Relaxed structures: Pnma Ru4Si3(001) on P63/mmc Ta3AlC2(0001)

4 cells of Ru4Si3(001) on 10 of Ta3AlC2(0001), with [010] along [5-4-10]; the film is strained by +3.2% and −3.9% in the plane and +0.6% along its normal. The learned potential PET-MAD placed the film on the substrate, for up to three pairs of terminations. DFT then relaxed up to 6 Å on each side of the interface, with the rest of the substrate held and the rest of the film rigid, and the same atoms of each slab alone.

The interface (20 Al, 40 C, 64 Ru, 48 Si and 60 Ta atoms), relaxed in r2SCAN+rVV10:
232
Lattice="-1.5407 8.0054 0 -9.2439 -5.337 0 0 0 48" pbc="T T F"
Al -7.703 -2.675 6.749
Al -9.244 -0.006 6.749
Al -6.162 -0.006 6.749
Al -3.081 -0.006 6.749
Al -7.703 2.662 6.749
Al -4.622 2.662 6.749
Al -1.541 2.662 6.749
Al -6.162 5.331 6.749
Al -3.081 5.331 6.749
Al -1.541 7.999 6.749
Ta -9.247 -3.557 8.945
Ta -6.166 -3.557 8.945
Ta -7.707 -0.888 8.945
Ta -4.625 -0.888 8.945
Ta -1.544 -0.888 8.945
Ta -9.247 1.78 8.945
Ta -6.166 1.78 8.945
Ta -3.085 1.78 8.945
Ta -4.625 4.448 8.945
Ta -1.544 4.448 8.945
C -7.705 -4.448 10.189
C -9.246 -1.779 10.189
C -6.164 -1.779 10.189
C -3.083 -1.779 10.189
C -7.705 0.889 10.189
C -4.624 0.889 10.189
C -1.542 0.889 10.189
C -6.164 3.558 10.189
C -3.083 3.558 10.189
C -1.542 6.226 10.189
Ta -7.703 -2.668 11.5
Ta -4.622 -2.669 11.5
Ta -9.244 0 11.5
Ta -6.163 0 11.5
Ta -3.081 0 11.5
Ta 0 0 11.5
Ta -7.703 2.668 11.5
Ta -4.622 2.668 11.5
Ta -1.541 2.668 11.5
Ta -3.081 5.337 11.5
C -9.244 -3.558 12.807
C -6.163 -3.558 12.807
C -7.703 -0.89 12.807
C -4.622 -0.89 12.807
C -1.541 -0.89 12.807
C -9.244 1.779 12.807
C -6.163 1.779 12.807
C -3.081 1.779 12.807
C -4.622 4.447 12.807
C -1.541 4.447 12.807
Ta -7.703 -4.447 14.075
Ta -9.244 -1.779 14.075
Ta -6.163 -1.779 14.075
Ta -3.081 -1.779 14.075
Ta -7.703 0.889 14.075
Ta -4.622 0.889 14.075
Ta -1.541 0.889 14.075
Ta -6.163 3.558 14.075
Ta -3.081 3.558 14.075
Ta -1.541 6.226 14.075
Al -7.703 -2.668 16.289
Al -4.622 -2.669 16.289
Al -9.244 0 16.289
Al -6.163 0 16.289
Al -3.081 0 16.289
Al 0 0 16.289
Al -7.703 2.668 16.289
Al -4.622 2.668 16.289
Al -1.541 2.668 16.289
Al -3.081 5.337 16.289
Ta -7.703 -4.447 18.502
Ta -9.244 -1.779 18.502
Ta -6.163 -1.779 18.502
Ta -3.081 -1.779 18.502
Ta -7.703 0.889 18.502
Ta -4.622 0.889 18.502
Ta -1.541 0.889 18.502
Ta -6.163 3.558 18.502
Ta -3.081 3.558 18.502
Ta -1.541 6.226 18.502
C -9.251 -3.555 19.761
C -6.177 -3.564 19.758
C -7.701 -0.897 19.75
C -4.619 -0.887 19.751
C -9.244 1.779 19.762
C -6.16 1.794 19.765
C -3.082 1.791 19.765
C -4.628 4.431 19.75
C -1.54 4.435 19.751
C -3.082 7.113 19.755
Ta -9.253 -0.009 21.044
Ta -6.161 0.027 21.041
Ta -6.177 5.325 21.032
Ta -7.703 -2.677 21.087
Ta -3.08 0.012 21.055
Ta -0.005 0.007 21.065
Ta -7.71 2.676 21.105
Ta -4.627 2.669 21.123
Ta -1.536 2.658 21.098
Ta -3.091 5.312 21.051
C -6.166 -1.81 22.345
C -7.709 0.917 22.323
C -4.648 6.189 22.312
C -1.561 6.204 22.324
C -9.246 -1.805 22.417
C -4.601 0.92 22.392
C -1.511 0.902 22.405
C -9.244 3.548 22.435
C -6.188 3.562 22.429
C -3.098 3.557 22.43
Ta -4.618 -0.878 23.501
Ta -7.652 -0.849 23.548
Ta -3.114 7.072 23.528
Ta -9.289 1.7 23.586
Ta -6.186 1.744 23.694
Ta -3.047 1.761 23.683
Ta -4.672 4.503 23.691
Ta -1.557 4.451 23.686
Ta -9.219 -3.591 23.798
Ta -6.159 -3.543 23.776
Ru -3.136 -0.726 25.669
Si -1.908 7.626 25.724
Si -5.707 -1.184 25.79
Ru -8.747 2.784 25.796
Ru -3.777 3.156 25.788
Ru -8.112 -1.673 25.863
Si -7.601 0.668 25.865
Si -6.286 3.025 25.891
Si -1.315 3.18 25.856
Si -3.163 5.442 25.961
Ru -10.065 0.25 26.721
Ru -5.283 1.014 26.773
Si -2.594 1.226 26.864
Ru -5.799 5.075 26.852
Ru -9.324 -3.793 27.013
Si -6.714 -3.311 26.993
Ru -1.393 -0.757 27.952
Ru -6.34 -1.282 28.113
Si -3.82 -0.955 28.133
Si -9.589 2.291 28.084
Ru -7.143 2.791 28.125
Si -4.604 3.096 28.103
Ru -2.112 3.373 28.101
Si -8.853 -1.558 28.158
Si -5.942 0.837 29.194
Ru -3.44 1.139 29.178
Si -0.948 1.451 29.246
Si -1.692 5.478 29.168
Ru -7.69 -3.493 29.304
Ru -8.448 0.521 29.314
Si -6.671 4.834 29.25
Ru -4.202 5.148 29.345
Ru -10.573 2.243 30.304
Ru -9.773 -1.737 30.364
Ru -4.753 -1.061 30.365
Ru -5.5 2.901 30.359
Si -7.364 -1.451 30.652
Si -2.368 -0.782 30.686
Si -8.172 2.57 30.678
Si -3.115 3.216 30.654
Ru -5.971 -3.297 31.503
Ru -6.741 0.706 31.503
Ru -1.734 1.373 31.503
Ru -2.504 5.376 31.503
Ru -8.474 -3.632 31.989
Ru -9.244 0.371 31.989
Ru -4.237 1.038 31.989
Ru -5.007 5.041 31.989
Si -4.93 -1.116 32.806
Si -5.7 2.887 32.806
Si -0.693 3.554 32.806
Si -1.463 7.557 32.806
Ru -7.307 -1.419 33.212
Ru -2.3 -0.752 33.212
Ru -8.077 2.584 33.212
Ru -3.07 3.251 33.212
Ru -5.937 0.838 34.218
Ru -0.929 1.506 34.218
Ru -6.707 4.841 34.218
Ru -1.7 5.508 34.218
Si -7.666 -3.536 34.262
Si -8.437 0.467 34.262
Si -3.43 1.134 34.262
Si -4.2 5.137 34.262
Ru -8.962 -1.63 35.532
Si -6.397 -1.254 35.47
Ru -3.955 -0.963 35.532
Si -1.39 -0.587 35.47
Ru -9.733 2.373 35.532
Si -7.167 2.749 35.47
Ru -4.726 3.04 35.532
Si -2.16 3.416 35.47
Si -9.419 -3.762 36.628
Ru -6.852 -3.386 36.564
Si -10.189 0.241 36.628
Ru -7.623 0.617 36.564
Si -5.182 0.908 36.628
Ru -2.615 1.284 36.564
Si -5.953 4.911 36.628
Ru -3.386 5.287 36.564
Si -8.166 -1.48 37.825
Si -3.159 -0.813 37.825
Si -8.937 2.523 37.825
Si -3.929 3.19 37.825
Ru -5.662 -1.174 37.913
Ru -6.432 2.828 37.913
Ru -1.425 3.495 37.913
Ru -2.195 7.498 37.913
Ru -8.544 -3.597 38.854
Ru -9.314 0.406 38.854
Ru -4.307 1.073 38.854
Ru -5.078 5.076 38.854
Si -6.041 -3.267 39.06
Si -6.812 0.736 39.06
Si -1.805 1.403 39.06
Si -2.575 5.405 39.06
Ru -7.472 -1.382 40.13
Ru -2.465 -0.715 40.13
Ru -8.242 2.621 40.13
Ru -3.235 3.288 40.13
Ru -9.893 -1.736 40.567
Ru -4.886 -1.069 40.567
Ru -10.664 2.266 40.567
Ru -5.657 2.933 40.567
Si -7.996 -3.553 41.293
Ru -5.577 -3.205 41.339
Si -8.766 0.45 41.293
Ru -6.347 0.798 41.339
Si -3.759 1.117 41.293
Ru -1.34 1.465 41.339
Si -4.529 5.12 41.293
Ru -2.11 5.468 41.339

The strained slab of Pnma Ru4Si3(001) alone (64 Ru and 48 Si atoms), relaxed in r2SCAN+rVV10:
112
Lattice="-1.5407 8.0054 0 -9.2439 -5.337 0 0 0 28.8" pbc="T T F"
Si -5.566 -1.228 6.639
Si -6.337 2.775 6.638
Si -1.329 3.442 6.639
Si -2.1 7.445 6.639
Ru -8.053 -1.479 6.688
Ru -3.046 -0.812 6.688
Ru -8.823 2.524 6.688
Ru -3.816 3.191 6.688
Ru -9.405 -3.744 7.685
Si -6.889 -3.375 7.669
Ru -10.175 0.258 7.685
Si -7.66 0.628 7.668
Ru -5.168 0.926 7.685
Si -2.653 1.295 7.669
Ru -5.938 4.928 7.685
Si -3.423 5.297 7.668
Si -8.819 -1.649 8.92
Si -3.812 -0.982 8.92
Si -9.589 2.354 8.92
Si -4.582 3.021 8.92
Ru -6.348 -1.307 8.954
Ru -1.341 -0.64 8.954
Ru -7.119 2.696 8.954
Ru -2.112 3.364 8.954
Ru -7.665 -3.54 10.044
Ru -8.435 0.462 10.044
Ru -3.428 1.129 10.044
Ru -4.199 5.133 10.044
Si -5.899 0.792 10.054
Si -0.892 1.46 10.054
Si -6.669 4.795 10.054
Si -1.662 5.462 10.054
Ru -9.704 -1.774 11.183
Ru -4.697 -1.107 11.183
Ru -10.474 2.229 11.183
Ru -5.467 2.896 11.183
Si -7.314 -1.479 11.452
Si -2.307 -0.812 11.452
Si -8.085 2.524 11.451
Si -3.077 3.191 11.451
Ru -5.955 -3.326 12.318
Ru -6.726 0.676 12.318
Ru -1.718 1.343 12.318
Ru -2.489 5.346 12.318
Ru -8.458 -3.661 12.804
Ru -9.228 0.341 12.804
Ru -4.221 1.008 12.804
Ru -4.992 5.011 12.804
Si -4.914 -1.145 13.621
Si -5.685 2.857 13.621
Si -0.678 3.524 13.621
Si -1.448 7.527 13.621
Ru -7.291 -1.449 14.027
Ru -2.284 -0.782 14.027
Ru -8.061 2.554 14.027
Ru -3.054 3.221 14.027
Ru -5.921 0.809 15.033
Ru -0.914 1.476 15.033
Ru -6.691 4.811 15.033
Ru -1.684 5.478 15.033
Si -7.651 -3.566 15.077
Si -8.421 0.437 15.077
Si -3.414 1.104 15.077
Si -4.184 5.107 15.077
Ru -8.947 -1.66 16.347
Si -6.381 -1.283 16.285
Ru -3.94 -0.993 16.347
Si -1.374 -0.616 16.285
Ru -9.717 2.343 16.347
Si -7.152 2.719 16.285
Ru -4.71 3.01 16.347
Si -2.144 3.386 16.285
Si -9.404 -3.792 17.443
Ru -6.837 -3.415 17.379
Si -10.174 0.211 17.443
Ru -7.607 0.587 17.379
Si -5.167 0.878 17.443
Ru -2.6 1.254 17.379
Si -5.937 4.881 17.443
Ru -3.37 5.257 17.379
Si -8.15 -1.51 18.64
Si -3.143 -0.843 18.64
Si -8.921 2.493 18.64
Si -3.914 3.16 18.64
Ru -5.646 -1.204 18.728
Ru -6.416 2.798 18.728
Ru -1.409 3.466 18.728
Ru -2.18 7.468 18.728
Ru -8.528 -3.626 19.669
Ru -9.299 0.376 19.669
Ru -4.292 1.043 19.669
Ru -5.062 5.046 19.669
Si -6.026 -3.297 19.875
Si -6.796 0.706 19.875
Si -1.789 1.373 19.875
Si -2.559 5.376 19.875
Ru -7.456 -1.412 20.945
Ru -2.449 -0.744 20.945
Ru -8.226 2.591 20.945
Ru -3.219 3.258 20.945
Ru -9.878 -1.766 21.382
Ru -4.871 -1.099 21.382
Ru -10.648 2.237 21.382
Ru -5.641 2.904 21.382
Si -7.98 -3.583 22.108
Si -8.751 0.42 22.108
Si -3.744 1.087 22.108
Si -4.514 5.09 22.108
Ru -6.332 0.768 22.154
Ru -1.324 1.435 22.154
Ru -7.102 4.771 22.154
Ru -2.095 5.438 22.154
